Relaxed structures: Cmc21 BaMgF4(010) on I-42d CuGaSe2(110)

2 cells of BaMgF4(010) on 1 of CuGaSe2(110), with [10-1] along [1-11]; the film is strained by −3.7% and −4.2% in the plane and +3.3% along its normal. The learned potential PET-MAD placed the film on the substrate, for up to three pairs of terminations. DFT then relaxed up to 6 Å on each side of the interface, with the rest of the substrate held and the rest of the film rigid, and the same atoms of each slab alone.

The interface (12 Ba, 12 Cu, 48 F, 12 Ga, 12 Mg and 24 Se atoms), relaxed in r2SCAN+rVV10:
120
Lattice="6.7912 0 0 -2.1829 6.4309 0 0 0 60.48" pbc="T T F"
Se 3.39 2.473 7.928
Se -1.146 5.7 8.27
Ga 3.076 0.388 8.848
Cu 5.298 3.41 8.874
Cu 2.5 3.028 10.07
Ga 6.724 0.004 10.268
Se 0.098 2.423 10.283
Se 2.306 5.522 10.278
Se 3.437 2.401 12.214
Ga -1.067 3.226 12.238
Cu 1.205 6.423 12.223
Se -1.071 5.647 12.258
Cu 0 0 14.217
Se 0.021 2.399 14.232
Ga 2.304 3.215 14.217
Se 2.343 5.639 14.202
Ga 3.396 0 16.195
Se 3.435 2.424 16.21
Cu -1.091 3.215 16.195
Se -1.07 5.615 16.179
Ga 0 0 18.173
Se 0.039 2.424 18.157
Cu 2.304 3.215 18.173
Se 2.326 5.615 18.188
Se 3.417 2.399 20.135
Cu 3.396 0 20.151
Ga -1.091 3.215 20.151
Se -1.052 5.639 20.166
Cu 0 0 22.128
Se 0.021 2.399 22.144
Ga 2.304 3.215 22.128
Se 2.343 5.639 22.113
Ga 3.396 0 24.106
Se 3.435 2.424 24.122
Cu -1.091 3.215 24.106
Se -1.07 5.615 24.091
Se 0.034 2.414 26.034
Cu 2.309 3.196 26.117
Se 2.338 5.609 26.108
Ga -2.175 6.427 26.078
Ga 5.644 3.211 27.986
Se -0.949 5.622 28.017
Se 3.364 2.384 28.13
Cu 1.387 6.402 28.161
Cu 6.44 0.023 29.48
Se -0.094 2.339 29.948
Ga 2.048 3.37 29.941
Se 2.239 5.676 30.258
F 2.601 2.752 31.79
F 0.691 0.011 32.098
Ba 4.96 3.932 32.274
F 5.211 1.491 32.691
F 0.561 4.334 32.651
Ba 3.004 0.38 33.182
F 3.023 5.238 33.543
Mg 6.452 0.475 33.697
Mg 1.888 3.567 33.727
F 0.936 1.919 34.105
F 3.445 2.745 34.54
F -1.279 5.686 34.626
F 5.501 0.894 35.347
F 1.165 4.333 35.348
F 2.92 0.476 36.095
Mg 4.179 2.036 36.246
F 5.35 3.589 36.285
Mg -0.344 5.204 36.262
Ba 0.652 2.091 37.134
Ba 2.948 5.321 37.201
F 3.011 2.837 37.543
F -1.476 6.052 37.543
F 5.087 1.35 37.873
F 0.6 4.566 37.873
F 1.691 1.349 39.474
F 3.996 4.565 39.474
F -0.386 2.837 39.803
F 1.919 6.052 39.803
Ba 4.046 2.095 40.203
Ba -0.441 5.311 40.203
Mg 0.772 2.009 41.067
Mg 3.076 5.224 41.067
F 6.401 0.408 41.161
F 1.913 3.624 41.161
F 2.155 1.019 42.022
F 4.459 4.234 42.022
F -0.088 2.627 42.679
F 2.216 5.842 42.679
F 4.158 2.017 43.538
F -0.33 5.232 43.538
Mg 3.017 0.402 43.633
Mg 5.321 3.617 43.633
Ba 6.29 0.488 44.497
Ba 1.803 3.704 44.497
F 1.859 1.229 44.898
F 4.163 4.444 44.898
F -0.552 2.958 45.227
F 1.752 6.173 45.227
F 2.844 2.957 46.828
F -1.644 6.173 46.828
F 5.254 1.229 47.157
F 0.767 4.444 47.157
Ba 2.894 0.488 47.558
Ba 5.198 3.703 47.558
Mg 6.406 0.404 48.414
Mg 1.919 3.62 48.414
F 0.757 2.018 48.519
F 3.062 5.233 48.519
F 3.256 2.661 49.453
F -1.231 5.876 49.453
F 5.476 1.071 49.96
F 0.989 4.286 49.96
F 2.983 0.423 50.941
F 5.287 3.639 50.941
Mg 4.157 2.016 51.088
Mg -0.33 5.231 51.088
Ba 0.675 2.079 51.677
Ba 2.979 5.294 51.677
F 2.971 2.866 52.298
F -1.516 6.082 52.298
F 5.189 1.279 52.545
F 0.702 4.494 52.545

The strained slab of Cmc21 BaMgF4(010) alone (12 Ba, 48 F and 12 Mg atoms), relaxed in r2SCAN+rVV10:
72
Lattice="6.7912 0 0 -2.1829 6.4309 0 0 0 33.6" pbc="T T F"
F 2.945 2.874 6.611
F -1.542 6.09 6.611
F 5.211 1.251 6.855
F 0.724 4.466 6.855
Ba 2.916 0.462 7.479
Ba 5.22 3.677 7.479
Mg 6.4 0.398 8.056
Mg 1.913 3.614 8.056
F 0.736 2.024 8.222
F 3.04 5.239 8.222
F 3.223 2.675 9.199
F -1.264 5.89 9.199
F 5.495 1.047 9.695
F 1.008 4.262 9.695
F 2.997 0.404 10.63
F 5.301 3.619 10.63
Mg 4.161 2.003 10.741
Mg -0.326 5.218 10.741
Ba 0.654 2.082 11.56
Ba 2.958 5.298 11.56
F 3.007 2.829 11.995
F -1.48 6.045 11.995
F 5.083 1.343 12.324
F 0.596 4.558 12.324
F 1.687 1.342 13.925
F 3.991 4.557 13.925
F -0.39 2.829 14.255
F 1.914 6.044 14.255
Ba 4.042 2.088 14.655
Ba -0.445 5.303 14.655
Mg 0.767 2.002 15.519
Mg 3.072 5.217 15.519
F 6.396 0.401 15.613
F 1.909 3.616 15.613
F 2.15 1.011 16.473
F 4.454 4.227 16.473
F -0.093 2.619 17.13
F 2.211 5.835 17.13
F 4.153 2.009 17.99
F -0.334 5.225 17.99
Mg 3.012 0.394 18.085
Mg 5.316 3.61 18.085
Ba 6.286 0.481 18.949
Ba 1.799 3.696 18.949
F 1.855 1.222 19.349
F 4.159 4.437 19.349
F -0.556 2.95 19.678
F 1.748 6.166 19.678
F 2.839 2.95 21.28
F -1.648 6.165 21.28
F 5.249 1.221 21.609
F 0.762 4.437 21.609
Ba 2.89 0.48 22.009
Ba 5.194 3.696 22.009
Mg 6.402 0.397 22.866
Mg 1.915 3.612 22.866
F 0.753 2.01 22.97
F 3.057 5.226 22.97
F 3.252 2.653 23.904
F -1.235 5.869 23.904
F 5.472 1.063 24.412
F 0.985 4.278 24.412
F 2.978 0.416 25.393
F 5.282 3.631 25.393
Mg 4.153 2.008 25.539
Mg -0.334 5.224 25.539
Ba 0.671 2.071 26.128
Ba 2.975 5.287 26.128
F 2.967 2.859 26.75
F -1.52 6.074 26.75
F 5.184 1.271 26.996
F 0.697 4.487 26.996
